Relaxed point defects in Ga4GeAs2S (I-42m)

Each is one defect in a periodic cell, named by the atoms that it adds and removes. Nearby atoms may have rearranged, and its site needn't be the most stable one. Unless it was free, the lattice is the bulk crystal's, which may come from another functional.

One S vacancy (As12Ga24Ge6S5, charge +2), relaxed in r2SCAN+rVV10:
47
Lattice="2.8036 -8.4109 -5.6395 2.8036 8.4109 -5.6395 8.4109 -2.8036 5.6395" pbc="T T T"
As 5.574 -2.849 -8.539
Ga 7.228 -1.641 -7.322
Ga 3.975 1.632 -7.335
Ga 4.214 -4.213 -7.035
S 5.601 -5.607 -5.635
Ge 8.38 -2.798 -5.6
Ge 2.828 2.773 -5.602
Ga 4.182 -7.043 -4.284
Ga 12.63 -4.186 -4.294
Ga 9.789 -1.369 -4.291
Ga 4.243 4.179 -4.282
Ga 6.995 -4.217 -4.234
Ga 3.966 -1.65 -3.968
Ga 7.247 1.633 -3.954
As 5.64 -8.383 -2.872
As 2.843 -5.568 -2.888
As 11.168 -2.829 -2.9
As 8.411 -5.598 -2.82
As 5.634 -2.843 -2.755
As 2.78 0.03 -2.776
As 8.455 -0.031 -2.76
As 5.584 2.839 -2.758
Ga 9.827 -9.828 -1.426
Ga 7.018 -7.01 -1.396
Ga 9.791 -4.177 -1.398
Ga 1.365 -1.4 -1.386
Ga 6.992 -1.376 -1.356
Ga 4.227 1.38 -1.352
Ga 9.862 1.402 -1.357
Ga 7.017 4.248 -1.356
Ga 4.193 -4.24 -1.345
Ge 11.22 -5.582 -0.069
S 8.412 -8.415 -0.022
Ge 5.625 -5.624 -0.015
S 2.805 -2.801 -0.004
S 8.405 -2.794 0.012
Ge 5.634 0.022 0.018
S 8.407 2.8 0.002
Ga 9.817 -6.967 1.349
Ga 6.998 -4.221 1.408
Ga 4.252 -1.394 1.373
Ga 9.806 -1.4 1.402
Ga 7.008 1.401 1.42
As 8.418 -5.617 2.811
As 5.603 -2.808 2.81
As 8.421 0.006 2.818
Ge 8.398 -2.796 5.612

One S vacancy (As12Ga24Ge6S5, charge -2), loosely relaxed in r2SCAN+rVV10:
47
Lattice="2.8036 -8.4109 -5.6395 2.8036 8.4109 -5.6395 8.4109 -2.8036 5.6395" pbc="T T T"
As 5.623 -2.795 -8.559
Ga 6.578 -0.966 -7.104
Ga 4.586 0.979 -7.111
Ga 4.226 -4.081 -7.033
Ge 8.188 -2.54 -5.765
Ge 2.999 2.532 -5.749
Ge 2.806 -8.398 -5.639
S 5.638 -5.524 -5.621
Ge 3.076 -2.526 -5.557
S 5.58 5.556 -5.633
Ge 8.161 2.522 -5.525
Ga 4.229 -6.963 -4.285
Ga 12.569 -4.234 -4.312
Ga 9.774 -1.37 -4.312
Ga 4.163 4.078 -4.261
Ga 7.075 -4.059 -4.202
Ga 4.662 -0.988 -4.179
Ga 6.583 0.922 -4.205
As 5.601 -8.386 -2.868
As 2.789 -5.609 -2.877
As 11.191 -2.79 -2.923
As 8.434 -5.556 -2.785
As 2.834 -0.018 -2.766
As 8.399 -0.05 -2.787
As 5.608 2.772 -2.802
As 11.221 2.777 -2.828
As 8.381 5.619 -2.816
As 5.598 -2.826 -2.72
Ga 9.861 -9.8 -1.425
Ga 6.947 -6.963 -1.398
Ga 4.21 -4.324 -1.363
Ga 9.902 -4.176 -1.368
Ga 1.379 -1.399 -1.383
Ga 9.931 1.246 -1.417
Ga 6.86 4.319 -1.407
Ga 7.047 -1.465 -1.315
Ga 4.193 1.43 -1.349
S 8.376 2.777 -0.067
S 8.484 -8.322 -0.04
Ge 5.615 -0.002 -0.001
S 8.365 -2.905 0.108
Ga 9.984 -6.836 1.361
Ga 6.821 -4.384 1.442
Ga 4.194 -1.391 1.372
Ga 9.888 -1.418 1.418
Ga 6.985 1.395 1.411
As 8.469 0.046 2.816

One S vacancy (As12Ga24Ge6S5, charge +1, atomic moments summing to 0.4 μB), relaxed in r2SCAN+rVV10:
47
Lattice="2.8036 -8.4109 -5.6395 2.8036 8.4109 -5.6395 8.4109 -2.8036 5.6395" pbc="T T T"
As 5.593 -2.82 -8.513
Ga 4.167 1.433 -7.163
Ga 4.211 -4.202 -7.059
Ga 6.998 -1.416 -7.118
S 5.608 -5.596 -5.642
Ge 8.353 -2.747 -5.63
Ge 2.858 2.739 -5.621
S 5.605 5.593 -5.643
Ga 4.2 -7.026 -4.273
Ga 12.628 -4.198 -4.288
Ga 9.798 -1.38 -4.282
Ga 4.213 4.179 -4.26
Ga 7.021 -4.193 -4.235
Ga 4.063 -1.555 -4.084
Ga 7.196 1.58 -4.031
As 2.82 -5.592 -2.876
As 11.194 -2.813 -2.888
As 5.606 -8.402 -2.846
As 8.414 -5.603 -2.829
As 5.631 -2.829 -2.777
As 2.793 0.023 -2.794
As 8.445 -0.032 -2.773
As 5.588 2.834 -2.772
As 8.4 5.605 -2.826
Ga 9.835 -9.834 -1.419
Ga 7.007 -7.012 -1.419
Ga 4.192 -4.24 -1.388
Ga 9.815 -4.19 -1.42
Ga 1.383 -1.403 -1.395
Ga 6.989 -1.388 -1.355
Ga 4.222 1.387 -1.363
Ga 9.875 1.372 -1.377
Ga 6.992 4.258 -1.368
Ge 11.224 -5.592 -0.067
S 8.419 -8.408 -0.027
Ge 5.62 -5.621 -0.034
S 8.406 -2.809 0.007
Ge 5.607 0.006 0.02
S 8.408 2.793 -0.013
Ga 9.828 -6.97 1.366
Ga 6.984 -4.228 1.41
Ga 4.216 -1.397 1.395
Ga 9.816 -1.396 1.4
Ga 7 1.391 1.403
As 8.419 -5.616 2.809
As 8.417 0.002 2.809
Ge 8.417 -2.798 5.619

One As vacancy (As11Ga24Ge6S6, charge +3), relaxed in r2SCAN+rVV10:
47
Lattice="2.8036 -8.4109 -5.6395 2.8036 8.4109 -5.6395 8.4109 -2.8036 5.6395" pbc="T T T"
As 5.625 -2.822 -8.458
As 8.38 0.012 -8.417
Ga 4.223 -4.254 -7.082
Ga 6.997 -1.442 -7.019
Ga 3.946 1.169 -6.77
S 5.652 -5.617 -5.665
Ge 2.907 -2.83 -5.669
Ge 13.903 -2.79 -5.676
Ge 8.419 -2.801 -5.645
S 5.589 -0.046 -5.591
Ge 8.4 2.71 -5.601
Ge 2.817 2.908 -5.626
Ga 4.421 -7.265 -4.531
Ga 12.652 -4.25 -4.234
Ga 7.06 -4.203 -4.239
Ga 4.154 -1.435 -4.17
Ga 9.773 -1.411 -4.235
Ga 6.986 1.384 -4.188
Ga 4.243 4.204 -4.204
As 8.446 -5.619 -2.85
As 11.223 -2.835 -2.863
As 5.624 -2.817 -2.839
As 2.809 0.034 -2.827
As 8.4 -0.021 -2.816
As 5.638 2.82 -2.813
As 11.188 2.824 -2.783
As 8.388 5.621 -2.823
Ga 9.813 -9.776 -1.471
Ga 6.993 -6.943 -1.46
Ga 9.822 -4.25 -1.391
Ga 7.012 -1.405 -1.371
Ga 1.395 -1.325 -1.419
Ga 4.278 1.382 -1.426
Ga 9.776 1.38 -1.409
Ga 7.011 4.225 -1.38
Ga 4.46 -3.958 -1.096
S 8.354 -8.398 -0.047
S 8.423 -2.834 -0.002
S 2.778 -2.744 0.022
Ge 5.623 -0.003 -0.007
S 8.421 2.807 -0.005
Ga 9.57 -6.747 1.12
Ga 6.963 -4.191 1.395
Ga 9.841 -1.398 1.363
Ga 4.231 -1.335 1.424
Ga 7.019 1.383 1.362
As 8.435 0 2.768

One As vacancy (As11Ga24Ge6S6, charge -3), loosely relaxed in r2SCAN+rVV10:
47
Lattice="2.8036 -8.4109 -5.6395 2.8036 8.4109 -5.6395 8.4109 -2.8036 5.6395" pbc="T T T"
Ga 5.92 1.587 -9.31
As 5.597 -2.803 -8.507
Ga 4.522 1.359 -7.221
Ga 7.081 -1.433 -7.084
Ga 4.251 -4.177 -7.005
Ge 2.991 2.722 -5.783
S 5.627 -5.586 -5.676
Ge 8.439 -2.841 -5.663
S 11.122 -0.012 -5.728
Ge 2.864 -2.832 -5.551
Ge 13.915 -2.732 -5.582
S 5.696 -0.07 -5.569
Ga 7.024 -4.22 -4.281
Ga 12.544 -4.224 -4.287
Ga 9.833 -1.437 -4.289
Ga 7.087 1.439 -4.283
Ga 4.195 4.213 -4.291
Ga 4.286 -1.426 -4.214
Ga 2.281 -4.387 -3.727
As 5.339 -8.21 -2.903
As 5.63 2.814 -2.869
As 8.401 -5.65 -2.813
As 5.65 -2.851 -2.782
As 11.18 -2.854 -2.783
As 2.85 0.007 -2.796
As 8.454 0.005 -2.842
Ga 3.859 -4.248 -1.621
Ga 9.959 1.355 -1.461
Ga 9.744 -9.814 -1.41
Ga 6.891 -7.037 -1.422
Ga 7.002 -1.378 -1.412
Ga 4.23 1.467 -1.382
Ga 7.028 4.216 -1.444
Ga 9.828 -4.3 -1.341
Ga 1.328 -1.299 -1.349
Ge 5.49 -5.509 -0.156
S 8.413 2.717 -0.065
S 8.438 -2.796 0.003
S 2.763 -2.687 0.039
Ge 5.605 0.021 -0.005
Ga 6.999 -4.294 1.336
Ga 9.941 -1.369 1.36
Ga 4.083 -1.242 1.41
Ga 7.019 1.353 1.418
As 5.583 -2.77 2.733
As 8.61 -5.692 2.763
As 8.47 -0.017 2.82

One As vacancy (As11Ga24Ge6S6, charge +1), loosely relaxed in r2SCAN+rVV10:
47
Lattice="2.8036 -8.4109 -5.6395 2.8036 8.4109 -5.6395 8.4109 -2.8036 5.6395" pbc="T T T"
As 5.632 -2.779 -8.458
As 8.394 0.04 -8.428
Ga 4.227 -4.198 -7.064
Ga 4.24 1.527 -7.094
Ga 7.026 -1.398 -7.004
Ge 13.954 -2.78 -5.664
Ge 2.829 2.869 -5.65
S 5.592 -5.603 -5.621
Ge 2.848 -2.842 -5.64
Ge 8.422 -2.799 -5.631
S 5.597 0.022 -5.649
S 11.243 0.01 -5.594
Ge 8.375 2.747 -5.645
Ga 4.194 -1.418 -4.257
Ga 4.129 -7.014 -4.224
Ga 7.028 -4.198 -4.244
Ga 12.63 -4.198 -4.238
Ga 9.808 -1.414 -4.232
Ga 7.001 1.389 -4.21
Ga 4.208 4.226 -4.227
As 8.446 -5.608 -2.834
As 5.56 -2.859 -2.842
As 11.256 -2.784 -2.815
As 2.82 -0.004 -2.833
As 8.382 -0.036 -2.808
As 5.604 2.816 -2.818
As 11.217 2.782 -2.795
Ga 4.146 -4.32 -1.463
Ga 9.815 -9.793 -1.448
Ga 7.044 -6.982 -1.388
Ga 9.837 -4.234 -1.374
Ga 1.387 -1.358 -1.406
Ga 6.952 -1.429 -1.385
Ga 4.218 1.393 -1.398
Ga 9.786 1.385 -1.398
Ga 6.991 4.224 -1.394
S 2.773 -2.804 -0.037
S 8.408 -2.823 -0.01
Ge 5.605 0.008 -0.007
S 8.41 2.809 0.001
Ga 6.964 -4.213 1.369
Ga 4.188 -1.364 1.36
Ga 9.873 -1.426 1.353
Ga 7.016 1.373 1.391
Ga 9.961 -7.054 1.513
As 5.578 -2.787 2.803
As 8.467 -0.005 2.77

One As vacancy (As11Ga24Ge6S6, charge -1), relaxed in r2SCAN+rVV10:
47
Lattice="2.8036 -8.4109 -5.6395 2.8036 8.4109 -5.6395 8.4109 -2.8036 5.6395" pbc="T T T"
As 5.646 -2.707 -8.438
Ga 4.229 -4.135 -7.083
Ga 7.066 -1.289 -7.005
Ga 4.581 1.876 -6.998
S 5.585 -5.568 -5.684
Ge 2.826 -2.796 -5.662
Ge 8.416 -2.746 -5.606
S 5.627 0.03 -5.565
Ge 8.428 2.73 -5.629
Ge 2.814 2.825 -5.612
S 5.568 5.562 -5.628
Ga 3.765 -6.651 -4.312
Ga 6.979 -4.164 -4.242
Ga 12.644 -4.109 -4.228
Ga 4.219 -1.476 -4.219
Ga 9.858 -1.406 -4.196
Ga 7.066 1.365 -4.17
Ga 4.154 4.238 -4.193
As 5.435 -8.195 -2.911
As 8.48 -5.544 -2.857
As 2.806 -0.049 -2.822
As 5.607 2.814 -2.817
As 5.405 -3.05 -2.735
As 11.438 -2.577 -2.741
As 8.365 -0.098 -2.736
Ga 9.8 -9.866 -1.473
Ga 7.028 -6.975 -1.449
Ga 3.847 -4.725 -1.376
Ga 9.936 -4.123 -1.424
Ga 1.382 -1.475 -1.419
Ga 6.855 -1.521 -1.372
Ga 4.196 1.392 -1.414
Ga 9.829 1.368 -1.385
Ga 6.97 4.248 -1.381
S 8.421 -8.449 -0.06
S 8.406 -2.833 0.004
Ge 5.571 0.005 0.001
S 8.414 2.835 0.004
Ga 10.232 -7.376 1.336
Ga 7.039 -4.3 1.388
Ga 9.851 -1.431 1.389
Ga 4.099 -1.32 1.379
Ga 7.015 1.382 1.373
As 8.552 -5.813 2.752
As 5.562 -2.816 2.75
As 8.444 0.001 2.79
Ge 8.409 -2.812 5.567

One As vacancy (As11Ga24Ge6S6, charge +2, atomic moments summing to 0.4 μB), relaxed in r2SCAN+rVV10:
47
Lattice="2.8036 -8.4109 -5.6395 2.8036 8.4109 -5.6395 8.4109 -2.8036 5.6395" pbc="T T T"
As 5.621 -2.799 -8.464
As 8.378 0.034 -8.431
Ga 4.228 -4.231 -7.073
Ga 7.017 -1.423 -7.024
Ga 4.067 1.307 -6.93
Ge 2.872 -2.845 -5.66
Ge 13.928 -2.788 -5.676
S 11.188 0.004 -5.655
S 5.619 -5.62 -5.646
Ge 8.414 -2.807 -5.644
S 5.594 -0.019 -5.624
Ge 8.396 2.718 -5.604
Ge 2.82 2.894 -5.642
Ga 4.245 -7.104 -4.362
Ga 12.632 -4.23 -4.252
Ga 7.042 -4.21 -4.249
Ga 4.17 -1.429 -4.226
Ga 9.782 -1.419 -4.242
Ga 6.98 1.383 -4.193
Ga 4.222 4.212 -4.213
As 11.214 -2.836 -2.852
As 8.434 -5.62 -2.842
As 5.616 -2.813 -2.848
As 2.817 0.013 -2.838
As 8.404 -0.017 -2.818
As 5.614 2.817 -2.81
As 11.218 2.802 -2.805
Ga 9.81 -9.789 -1.461
Ga 7.009 -6.966 -1.427
Ga 9.818 -4.255 -1.377
Ga 7.004 -1.402 -1.378
Ga 1.389 -1.333 -1.422
Ga 4.244 1.377 -1.409
Ga 9.793 1.396 -1.416
Ga 7.003 4.223 -1.388
Ga 4.393 -4.027 -1.18
S 2.774 -2.753 0.007
S 8.419 -2.83 -0.003
Ge 5.62 0.002 -0.008
S 8.41 2.798 -0.009
Ga 9.773 -6.959 1.319
Ga 6.971 -4.204 1.392
Ga 9.858 -1.406 1.358
Ga 4.213 -1.333 1.403
Ga 7.015 1.376 1.38
As 5.578 -2.789 2.804
As 8.449 -0.003 2.772

One As vacancy (As11Ga24Ge6S6, charge -2, atomic moments summing to 0.5 μB), loosely relaxed in r2SCAN+rVV10:
47
Lattice="2.8036 -8.4109 -5.6395 2.8036 8.4109 -5.6395 8.4109 -2.8036 5.6395" pbc="T T T"
Ga 6.01 1.467 -9.21
As 5.601 -2.806 -8.513
As 8.179 0.166 -8.512
Ga 4.421 1.314 -7.232
Ga 7.077 -1.456 -7.072
Ga 4.266 -4.205 -7.022
Ge 2.985 2.739 -5.787
S 5.626 -5.607 -5.682
Ge 8.442 -2.853 -5.657
S 11.131 -0.002 -5.711
Ge 2.855 -2.891 -5.563
Ge 13.909 -2.685 -5.576
S 5.667 -0.073 -5.602
Ga 7.026 -4.248 -4.302
Ga 12.557 -4.221 -4.286
Ga 9.825 -1.436 -4.293
Ga 7.054 1.427 -4.284
Ga 4.202 4.213 -4.297
Ga 4.259 -1.434 -4.24
Ga 2.27 -4.254 -3.582
As 8.452 0.011 -2.857
As 5.631 2.821 -2.874
As 8.391 -5.672 -2.824
As 11.149 -2.898 -2.791
As 5.677 -2.822 -2.832
As 2.851 0.009 -2.816
Ga 3.963 -4.167 -1.606
Ga 9.938 1.359 -1.458
Ga 9.74 -9.784 -1.42
Ga 6.906 -7.033 -1.406
Ga 7.014 -1.373 -1.417
Ga 4.234 1.464 -1.4
Ga 7.031 4.218 -1.447
Ga 9.798 -4.343 -1.331
Ga 1.329 -1.255 -1.343
Ge 5.481 -5.528 -0.14
S 8.427 2.731 -0.071
S 8.433 -2.806 -0.009
S 2.764 -2.678 0.019
Ge 5.614 0.029 -0.023
Ga 6.982 -4.265 1.334
Ga 9.94 -1.375 1.343
Ga 4.108 -1.244 1.387
Ga 7.027 1.354 1.405
As 5.58 -2.759 2.74
As 8.569 -5.642 2.799
As 8.476 -0.017 2.797

One Ge vacancy (As12Ga24Ge5S6, charge +4), relaxed in r2SCAN+rVV10:
47
Lattice="2.8036 -8.4109 -5.6395 2.8036 8.4109 -5.6395 8.4109 -2.8036 5.6395" pbc="T T T"
As 5.649 -2.817 -8.492
As 8.42 -0.044 -8.468
As 5.542 2.826 -8.465
Ga 4.185 -4.135 -6.985
Ga 6.964 -1.372 -7.017
Ga 4.209 1.367 -7.015
S 5.635 -5.566 -5.656
Ge 8.374 -2.779 -5.682
Ge 2.813 -2.726 -5.635
S 5.599 0.006 -5.635
S 11.196 0.034 -5.621
Ge 8.416 2.8 -5.61
S 5.616 5.551 -5.595
Ga 9.736 -1.411 -4.282
Ga 7.048 -4.141 -4.214
Ga 4.215 -1.403 -4.215
Ga 7.02 1.403 -4.239
Ga 4.168 4.097 -4.247
Ga 12.261 -4.559 -3.971
Ga 4.533 -6.66 -3.949
As 11.201 -2.752 -2.87
As 8.427 -5.588 -2.837
As 5.613 -2.793 -2.806
As 8.399 -0.013 -2.841
As 2.819 0.051 -2.777
As 5.612 2.78 -2.83
As 11.161 2.786 -2.798
As 8.397 5.555 -2.813
Ga 9.482 -9.464 -1.711
Ga 1.731 -1.739 -1.668
Ga 6.998 -6.946 -1.414
Ga 4.259 -4.231 -1.398
Ga 9.817 -4.198 -1.405
Ga 7.018 -1.397 -1.402
Ga 9.828 1.295 -1.397
Ga 4.278 1.39 -1.354
Ga 6.924 4.216 -1.394
S 8.383 2.765 -0.07
S 8.42 -2.803 0
Ge 11.21 -0.061 -0.008
Ge 5.647 -0.019 -0.006
Ga 9.843 -6.931 1.358
Ga 7.034 -4.188 1.362
Ga 4.25 -1.386 1.365
Ga 9.811 -1.436 1.377
Ga 6.981 1.387 1.402
As 8.487 0.027 2.824

One Ge vacancy (As12Ga24Ge5S6, charge -4), loosely relaxed in r2SCAN+rVV10:
47
Lattice="2.8036 -8.4109 -5.6395 2.8036 8.4109 -5.6395 8.4109 -2.8036 5.6395" pbc="T T T"
As 5.579 -2.722 -8.547
Ga 4.225 -4.172 -7.106
Ga 7.073 -1.441 -7.107
Ga 4.171 1.467 -7.099
S 5.604 -5.612 -5.704
S 5.604 -0.002 -5.652
Ge 2.81 2.836 -5.653
Ge 8.422 -2.805 -5.64
S 11.203 -0.001 -5.577
S 5.623 5.614 -5.587
Ga 3.74 -7.484 -4.699
Ga 13.023 -3.782 -4.605
Ga 6.997 -4.228 -4.289
Ga 7.026 1.417 -4.263
Ga 4.151 -1.395 -4.233
Ga 9.819 -1.42 -4.217
Ga 4.199 4.228 -4.231
As 5.536 -8.348 -2.908
As 2.854 -5.679 -2.92
As 11.278 -2.834 -2.883
As 8.41 -5.625 -2.831
As 5.591 -2.821 -2.831
As 2.738 -0.032 -2.777
As 8.399 -0.006 -2.812
As 5.615 2.8 -2.826
Ga 6.977 -7.057 -1.399
Ga 4.143 -4.248 -1.408
Ga 9.862 -4.203 -1.432
Ga 6.969 -1.396 -1.377
Ga 4.199 1.381 -1.418
Ga 9.822 1.441 -1.41
Ga 7.034 4.217 -1.405
Ga 10.229 -10.19 -0.976
Ga 1.05 -1.013 -1.007
Ge 5.614 -5.594 -0.024
Ge 11.212 -5.63 -0.008
S 8.402 -2.805 0.007
Ge 5.58 -0.006 0.028
S 8.415 2.815 -0.019
Ga 9.852 -1.335 1.438
Ga 7.047 1.364 1.391
Ga 9.796 -6.986 1.463
Ga 6.956 -4.244 1.456
Ga 4.23 -1.417 1.495
As 8.454 -5.512 2.892
As 5.706 -2.759 2.921
As 8.373 -0.051 2.881

One Ge vacancy (As12Ga24Ge5S6, charge +2), relaxed in r2SCAN+rVV10:
47
Lattice="2.8036 -8.4109 -5.6395 2.8036 8.4109 -5.6395 8.4109 -2.8036 5.6395" pbc="T T T"
As 5.666 -2.828 -8.546
As 8.41 -0.026 -8.453
As 5.53 2.844 -8.453
Ga 4.182 -4.083 -7.056
Ga 4.171 1.326 -7.058
Ga 6.956 -1.43 -7.019
S 5.617 -5.553 -5.667
Ge 8.424 -2.791 -5.682
Ge 2.813 -2.721 -5.646
S 5.555 -0.04 -5.607
Ge 2.811 2.732 -5.641
Ge 8.373 2.817 -5.605
S 5.549 5.593 -5.576
Ga 13.005 -4.21 -4.639
Ga 9.847 -1.488 -4.254
Ga 7.042 1.314 -4.262
Ga 7.024 -4.11 -4.229
Ga 4.236 4.065 -4.212
Ga 4.063 -1.413 -4.071
Ga 4.507 -6.657 -3.963
As 11.458 -2.868 -3.079
As 8.428 -5.563 -2.868
As 8.427 -0.111 -2.852
As 5.584 -2.795 -2.774
As 5.635 2.681 -2.817
As 11.16 2.784 -2.754
As 8.375 5.549 -2.814
As 2.565 -0.057 -2.568
Ga 9.49 -9.483 -1.687
Ga 9.952 -4.198 -1.547
Ga 6.994 -6.906 -1.417
Ga 4.181 -4.187 -1.365
Ga 7.024 -1.427 -1.366
Ga 4.192 1.32 -1.391
Ga 9.799 1.269 -1.427
Ga 6.957 4.13 -1.373
Ga 1.016 -1.414 -1.022
S 8.469 2.775 -0.068
S 8.394 -8.351 0.024
S 8.458 -2.839 -0.026
Ge 5.645 -0.002 -0.008
Ga 9.84 -6.873 1.402
Ga 7.041 -4.227 1.381
Ga 9.844 -1.461 1.423
Ga 4.228 -1.387 1.355
Ga 7.013 1.434 1.364
As 8.464 0.039 2.809

One Ge vacancy (As12Ga24Ge5S6, charge -2), relaxed in r2SCAN+rVV10:
47
Lattice="2.8036 -8.4109 -5.6395 2.8036 8.4109 -5.6395 8.4109 -2.8036 5.6395" pbc="T T T"
As 5.673 -2.899 -8.496
Ga 7.042 -1.436 -7.08
Ga 4.233 1.398 -7.097
Ga 4.205 -4.197 -7.035
S 5.677 -5.586 -5.668
Ge 8.447 -2.826 -5.684
S 5.599 -0.039 -5.658
Ge 2.821 -2.803 -5.615
S 5.607 5.551 -5.65
Ga 12.768 -4.326 -4.394
Ga 4.284 -7.061 -4.33
Ga 9.884 -1.459 -4.31
Ga 7.069 1.346 -4.286
Ga 4.288 4.124 -4.322
Ga 7.02 -4.148 -4.248
Ga 4.04 -1.357 -4.099
As 5.668 -8.445 -2.865
As 2.851 -5.627 -2.886
As 8.432 -5.597 -2.859
As 11.337 -2.87 -2.933
As 8.466 -0.079 -2.866
As 5.641 2.721 -2.856
As 5.573 -2.795 -2.812
As 2.543 -0.101 -2.595
Ga 9.886 -9.85 -1.566
Ga 4.191 1.287 -1.503
Ga 9.928 1.379 -1.543
Ga 7.015 4.176 -1.455
Ga 7.041 -7.034 -1.424
Ga 4.201 -4.234 -1.359
Ga 9.89 -4.224 -1.437
Ga 7.024 -1.418 -1.393
S 8.493 -8.438 -0.05
Ge 11.231 -0.03 -0.062
S 8.42 2.736 -0.087
Ge 5.648 -5.655 -0.035
S 8.443 -2.832 -0.022
Ge 5.59 -0.035 -0.027
Ga 4.2 -1.503 1.319
Ga 6.986 1.391 1.323
Ga 7.064 -4.358 1.433
Ga 9.938 -1.426 1.414
Ga 9.79 -6.904 1.489
As 5.624 -2.855 2.739
As 8.446 0.047 2.718
As 8.559 -5.431 3
Ga 8.44 -2.769 5.543

One Ge vacancy (As12Ga24Ge5S6, charge +3, atomic moments summing to 0.4 μB), relaxed in r2SCAN+rVV10:
47
Lattice="2.8036 -8.4109 -5.6395 2.8036 8.4109 -5.6395 8.4109 -2.8036 5.6395" pbc="T T T"
As 5.653 -2.809 -8.517
As 8.415 -0.044 -8.48
As 5.546 2.819 -8.481
Ga 4.174 -4.133 -7.026
Ga 6.969 -1.386 -7.026
Ga 4.202 1.379 -7.028
S 5.626 -5.569 -5.665
Ge 8.385 -2.79 -5.686
Ge 2.815 -2.736 -5.639
S 5.588 0 -5.638
Ge 8.413 2.798 -5.618
S 5.619 5.578 -5.621
Ga 9.749 -1.409 -4.286
Ga 4.197 4.126 -4.274
Ga 7.038 -4.146 -4.224
Ga 4.184 -1.41 -4.19
Ga 7.02 1.395 -4.248
Ga 12.406 -4.426 -4.122
Ga 4.452 -6.746 -4.043
As 11.225 -2.755 -2.896
As 8.424 -5.585 -2.841
As 5.614 -2.795 -2.806
As 8.399 -0.021 -2.842
As 5.607 2.778 -2.842
As 11.176 2.803 -2.781
As 8.411 5.555 -2.795
As 2.777 0.026 -2.749
Ga 9.652 -9.653 -1.526
Ga 7 -6.952 -1.426
Ga 4.248 -4.23 -1.411
Ga 9.842 -4.204 -1.426
Ga 1.49 -1.521 -1.433
Ga 7.017 -1.4 -1.392
Ga 9.823 1.313 -1.413
Ga 4.257 1.385 -1.378
Ga 6.941 4.195 -1.403
S 8.389 2.76 -0.059
S 8.397 -8.387 0.01
S 8.43 -2.806 -0.004
Ge 5.641 -0.01 -0.009
Ge 11.21 -0.044 -0.012
Ga 9.834 -6.922 1.372
Ga 7.03 -4.201 1.378
Ga 4.265 -1.391 1.378
Ga 9.828 -1.426 1.391
Ga 6.979 1.371 1.424
As 8.467 -0.006 2.841

One Ge vacancy (As12Ga24Ge5S6, charge -3, atomic moments summing to 0.6 μB), loosely relaxed in r2SCAN+rVV10:
47
Lattice="2.8036 -8.4109 -5.6395 2.8036 8.4109 -5.6395 8.4109 -2.8036 5.6395" pbc="T T T"
As 5.654 -2.857 -8.506
Ga 7.073 -1.44 -7.099
Ga 4.226 1.415 -7.103
Ga 4.203 -4.18 -7.046
S 5.652 -5.585 -5.667
Ge 8.448 -2.828 -5.672
S 5.628 -0.027 -5.69
Ge 2.816 -2.798 -5.607
S 5.622 5.537 -5.634
Ga 12.84 -4.19 -4.456
Ga 4.159 -7.148 -4.409
Ga 7.009 -4.158 -4.253
Ga 9.876 -1.445 -4.295
Ga 7.066 1.357 -4.283
Ga 4.273 4.144 -4.298
Ga 4.062 -1.323 -4.129
As 5.65 -8.429 -2.891
As 2.856 -5.63 -2.894
As 11.324 -2.862 -2.925
As 8.458 -0.064 -2.851
As 8.423 -5.598 -2.847
As 5.566 -2.794 -2.82
As 5.622 2.716 -2.845
As 2.542 -0.118 -2.599
Ga 4.161 1.294 -1.478
Ga 9.919 1.403 -1.514
Ga 9.93 -9.912 -1.435
Ga 7.022 -7.047 -1.425
Ga 4.205 -4.249 -1.359
Ga 9.885 -4.211 -1.427
Ga 7.009 -1.413 -1.393
Ga 7.015 4.168 -1.447
Ga 0.295 -0.224 -0.414
S 8.418 2.749 -0.069
S 8.458 -8.427 -0.039
Ge 5.657 -5.645 -0.022
S 8.429 -2.818 -0.004
Ge 5.58 -0.033 -0.015
Ge 11.228 -0.024 -0.043
Ga 4.205 -1.509 1.342
Ga 6.989 1.391 1.337
Ga 9.916 -1.406 1.444
Ga 9.776 -6.906 1.502
Ga 7.054 -4.347 1.458
As 5.631 -2.844 2.774
As 8.412 0.035 2.758
As 8.563 -5.407 3.021

One Ge vacancy (As12Ga24Ge5S6, charge +1, atomic moments summing to 0.6 μB), loosely relaxed in r2SCAN+rVV10:
47
Lattice="2.8036 -8.4109 -5.6395 2.8036 8.4109 -5.6395 8.4109 -2.8036 5.6395" pbc="T T T"
As 5.686 -2.821 -8.528
Ga 4.198 1.381 -7.076
Ga 4.232 -4.095 -7.024
Ga 7.018 -1.405 -7.049
S 5.63 -5.547 -5.669
Ge 8.417 -2.795 -5.67
Ge 2.818 -2.742 -5.626
S 5.568 -0.03 -5.61
Ge 2.813 2.738 -5.629
Ge 8.376 2.826 -5.598
S 5.563 5.61 -5.574
Ga 12.998 -4.211 -4.606
Ga 4.136 -7.051 -4.424
Ga 9.846 -1.488 -4.252
Ga 7.042 1.321 -4.26
Ga 7.005 -4.131 -4.246
Ga 4.248 4.088 -4.22
Ga 4.08 -1.403 -4.079
As 11.456 -2.856 -3.054
As 5.56 -8.386 -2.871
As 2.786 -5.622 -2.874
As 8.428 -5.552 -2.864
As 5.597 -2.793 -2.778
As 8.435 -0.098 -2.841
As 5.647 2.702 -2.816
As 8.41 5.57 -2.774
As 11.192 2.817 -2.708
As 2.593 -0.043 -2.554
Ga 9.541 -9.483 -1.608
Ga 6.938 -6.895 -1.476
Ga 9.961 -4.208 -1.526
Ga 4.185 -4.222 -1.41
Ga 7.025 -1.422 -1.356
Ga 9.809 1.291 -1.412
Ga 4.198 1.37 -1.365
Ga 6.971 4.148 -1.366
Ga 1.031 -1.342 -0.942
S 8.461 2.775 -0.052
S 8.367 -8.327 0.027
S 8.459 -2.838 -0.004
Ge 5.633 -0.007 0.007
Ga 7.042 -4.236 1.413
Ga 9.852 -1.453 1.446
Ga 4.223 -1.372 1.414
Ga 7.006 1.426 1.377
Ga 9.847 -6.894 1.452
As 8.477 0.055 2.831
